Relaxed crystal structures

LuMn2Ge2 (I4/mmm), relaxed in r2SCAN:
{"group": "I4/mmm", "cell": {"a": 3.974, "c": 10.922}, "sites": [["Lu", "2a", 0, 0, 0], ["Mn", "4d", 0, 0.5, 0.25], ["Ge", "4e", 0, 0, 0.3875]]}

LiMn2Ge (Fm-3m), relaxed in r2SCAN:
{"group": "Fm-3m", "cell": {"a": 6.069}, "sites": [["Ge", "4a", 0, 0, 0], ["Li", "4b", 0.5, 0.5, 0.5], ["Mn", "8c", 0.25, 0.25, 0.25]]}

Mn2RhGe (I-4m2), relaxed in r2SCAN:
{"group": "I-4m2", "cell": {"a": 3.875, "c": 7.431}, "sites": [["Ge", "2a", 0, 0, 0], ["Mn", "2b", 0, 0, 0.5], ["Mn", "2c", 0, 0.5, 0.25], ["Rh", "2d", 0, 0.5, 0.75]]}

Mn2FeGe (P4/mmm), relaxed in r2SCAN:
{"group": "P4/mmm", "cell": {"a": 3.826, "c": 3.59}, "sites": [["Ge", "1a", 0, 0, 0], ["Fe", "1c", 0.5, 0.5, 0], ["Mn", "2e", 0, 0.5, 0.5]]}

Mn2RhGe (P4/mmm), relaxed in r2SCAN:
{"group": "P4/mmm", "cell": {"a": 3.813, "c": 3.873}, "sites": [["Ge", "1a", 0, 0, 0], ["Rh", "1c", 0.5, 0.5, 0], ["Mn", "2e", 0, 0.5, 0.5]]}

Mn2IrGe (P4/mmm), relaxed in r2SCAN:
{"group": "P4/mmm", "cell": {"a": 3.827, "c": 3.843}, "sites": [["Ge", "1a", 0, 0, 0], ["Ir", "1c", 0.5, 0.5, 0], ["Mn", "2e", 0, 0.5, 0.5]]}

Mn2PtGe (P4/mmm), relaxed in r2SCAN:
{"group": "P4/mmm", "cell": {"a": 3.935, "c": 3.816}, "sites": [["Ge", "1a", 0, 0, 0], ["Pt", "1c", 0.5, 0.5, 0], ["Mn", "2e", 0, 0.5, 0.5]]}
